Relaxed structures: Pm-3m TiIr3(110) on Fdd2 Au2O3(010)

2 cells of TiIr3(110) on 2 of Au2O3(010), with [001] along [001]; the film is strained by +0.2% and −3.0% in the plane and +0.5% along its normal. The learned potential PET-MAD placed the film on the substrate, for up to three pairs of terminations. DFT then relaxed up to 6 Å on each side of the interface, with the rest of the substrate held and the rest of the film rigid, and the same atoms of each slab alone.

The interface (28 Au, 30 Ir, 42 O and 10 Ti atoms), relaxed in r2SCAN+rVV10:
110
Lattice="3.8468 0 0 0 10.5419 0 0 0 50.4" pbc="T T F"
O 3.016 2.662 7.635
O 1.093 7.933 7.635
Au 0.563 1.391 8.149
Au 2.486 6.662 8.149
O 3.843 5.267 8.415
O 1.919 10.538 8.415
Au 2.688 3.848 9.153
Au 0.764 9.119 9.153
O 1.327 2.453 9.775
O 3.25 7.724 9.775
O 2.38 5.088 10.79
O 0.456 10.359 10.79
Au 1.875 1.235 11.273
Au 3.799 6.506 11.273
O 3.131 2.629 11.861
O 1.208 7.9 11.861
Au 1.897 4.037 12.434
Au 3.821 9.308 12.434
O 2.405 0.192 12.91
O 0.482 5.463 12.91
O 1.444 2.827 14.008
O 3.367 8.098 14.008
Au 2.864 1.401 14.479
Au 0.94 6.672 14.479
O 0.26 0 15.067
O 2.184 5.271 15.067
Au 0.94 3.87 15.654
Au 2.864 9.141 15.654
O 3.367 2.444 16.125
O 1.444 7.715 16.125
O 0.482 5.079 17.224
O 2.405 10.35 17.224
Au 3.825 1.234 17.695
Au 1.902 6.505 17.695
O 1.222 2.635 18.282
O 3.146 7.907 18.282
Au 3.825 4.037 18.87
Au 1.902 9.307 18.87
O 0.482 0.192 19.341
O 2.405 5.463 19.341
O 3.367 2.827 20.439
O 1.444 8.098 20.439
Au 0.94 1.401 20.91
Au 2.864 6.672 20.91
O 2.184 0 21.498
O 0.26 5.271 21.498
Au 2.864 3.87 22.085
Au 0.94 9.141 22.085
O 1.444 2.444 22.556
O 3.367 7.715 22.556
O 2.405 5.079 23.655
O 0.482 10.35 23.655
Au 1.879 1.261 24.135
Au 3.838 6.492 24.143
O 3.121 2.623 24.798
O 1.217 7.912 24.756
Au 3.816 9.337 25.266
Au 1.91 4.066 25.363
O 2.347 0.131 25.715
O 0.516 5.463 25.788
O 3.514 8.306 26.943
O 1.556 3.053 27.038
Au 1.201 6.924 27.299
Au 2.733 1.085 27.423
O 2.748 5.871 28.188
Au 2.302 9.087 28.344
Au 1.343 3.825 28.944
O 3.356 1.583 29.267
O 0.997 9.685 29.846
Ti 2.958 5.789 29.918
O 0.875 6.617 30.058
Ti 3.488 0.331 30.602
Ir 3.347 3.07 30.645
Ir 3.479 8.23 30.726
Ir 1.454 4.303 31.88
Ir 1.593 9.616 31.948
Ir 1.458 1.723 31.978
Ir 1.555 6.914 32.025
Ir 3.416 0.368 33.306
Ti 3.4 3.016 33.318
Ir 3.414 5.622 33.333
Ti 3.41 8.241 33.338
Ir 1.506 9.579 34.647
Ir 1.49 1.672 34.68
Ir 1.488 4.299 34.665
Ir 1.5 6.945 34.671
Ti 3.423 0.357 36.032
Ir 3.422 2.993 36.032
Ti 3.423 5.628 36.032
Ir 3.422 8.264 36.032
Ir 1.498 1.676 37.395
Ir 1.499 4.31 37.398
Ir 1.498 6.947 37.395
Ir 1.499 9.581 37.398
Ir 3.424 0.358 38.745
Ir 3.424 5.629 38.745
Ti 3.423 2.994 38.762
Ti 3.423 8.265 38.762
Ir 1.501 1.673 40.116
Ir 1.498 4.314 40.113
Ir 1.501 6.944 40.116
Ir 1.498 9.585 40.113
Ti 3.426 0.362 41.468
Ir 3.424 2.997 41.491
Ti 3.426 5.633 41.468
Ir 3.424 8.268 41.491
Ir 1.499 1.651 42.739
Ir 1.503 4.343 42.737
Ir 1.499 6.921 42.739
Ir 1.503 9.614 42.737

The strained slab of Pm-3m TiIr3(110) alone (30 Ir and 10 Ti atoms), relaxed in r2SCAN+rVV10:
40
Lattice="3.8468 0 0 0 10.5419 0 0 0 25.6" pbc="T T F"
Ti 3.459 0.353 6.827
Ir 3.459 2.988 6.794
Ti 3.459 5.624 6.827
Ir 3.459 8.259 6.794
Ir 1.535 1.686 7.975
Ir 1.535 4.291 7.976
Ir 1.535 6.957 7.975
Ir 1.535 9.562 7.976
Ir 3.459 0.353 9.357
Ti 3.459 2.989 9.434
Ir 3.459 5.624 9.357
Ti 3.459 8.259 9.434
Ir 1.535 1.671 10.752
Ir 1.535 4.306 10.751
Ir 1.535 6.942 10.752
Ir 1.535 9.577 10.751
Ti 3.459 0.352 12.116
Ir 3.459 2.988 12.116
Ti 3.459 5.623 12.116
Ir 3.459 8.259 12.116
Ir 1.535 1.671 13.479
Ir 1.535 4.305 13.482
Ir 1.535 6.942 13.479
Ir 1.535 9.576 13.482
Ir 3.46 0.354 14.829
Ti 3.459 2.99 14.846
Ir 3.46 5.625 14.829
Ti 3.459 8.261 14.846
Ir 1.537 1.668 16.2
Ir 1.534 4.309 16.197
Ir 1.537 6.939 16.2
Ir 1.534 9.58 16.197
Ti 3.462 0.357 17.552
Ir 3.461 2.992 17.576
Ti 3.462 5.628 17.552
Ir 3.461 8.263 17.576
Ir 1.535 1.646 18.823
Ir 1.539 4.338 18.822
Ir 1.535 6.917 18.823
Ir 1.539 9.609 18.822
